Computed properties of Na2Cd3Se4 (P-43m)

This crystal was derived from Na2Cd3Te4 (P-43m; itself a randomly generated crystal) by replacing Te by Se.

VASP relaxed the cell in PBEsol, with PBE PAW potentials (Na_pv, Se, Cd), a 450 eV cutoff, Gaussian smearing of 0.02 eV. That geometry also served for the hybrid HSE06@PBE (GPAW) and MS2 (GPAW). A copy was also relaxed with the machine-learned potential PET-OMat-S.

Computing times, on virtual CPUs of a shared server
Method | k-points | One run
PBEsol (VASP) | 4×4×4 | not given
MS2 (GPAW) | 4×4×4 | 2.4 min on 2 CPUs
HSE06@PBE (GPAW) | 2×2×2 | 39 s on 2 CPUs
PET-OMat-S | n/a | under 1 s on 1 CPU
One run is the wall time to compute the 9-atom cell from scratch, at fixed geometry with those k-points, plus any analysis of its bands, orbitals and charges, which differs between methods.

data_Na2Cd3Se4
_symmetry_space_group_name_H-M 'P-43m'
_symmetry_Int_Tables_number 215
_cell_length_a 6.299
_cell_length_b 6.299
_cell_length_c 6.299
_cell_angle_alpha 90
_cell_angle_beta 90
_cell_angle_gamma 90
loop_
_atom_site_label
_atom_site_fract_x
_atom_site_fract_y
_atom_site_fract_z
Na1 0 0 0
Na2 0.5 0.5 0.5
Cd1 0 0 0.5
Se1 0.2464 0.2464 0.2464

At 0 K, PBEsol finds no imaginary vibration at the zone centre.

Property | Method and value
Band gap (eV) | PBEsol gives 0.90, HSE06@PBE gives 1.78, MS2 gives 1.34
Formation energy (eV/atom) | PBEsol gives −0.667, PET-OMat-S gives −0.734
Volume per atom (Å³) | PBEsol gives 27.76, PET-OMat-S gives 29.41
Bulk modulus (GPa) | PBEsol gives 36, PET-OMat-S gives 32
Harmonic-mean electron mass (m_e) | PBEsol gives 0.108, MS2 gives 0.145
Harmonic-mean hole mass (m_e) | PBEsol gives 0.29, MS2 gives 0.38
Shear modulus (GPa) | PBEsol gives 11, PET-OMat-S gives 11

In PBEsol the gap is direct; the valence edge is mainly Se p; the conduction edge is mainly Cd s and Se s.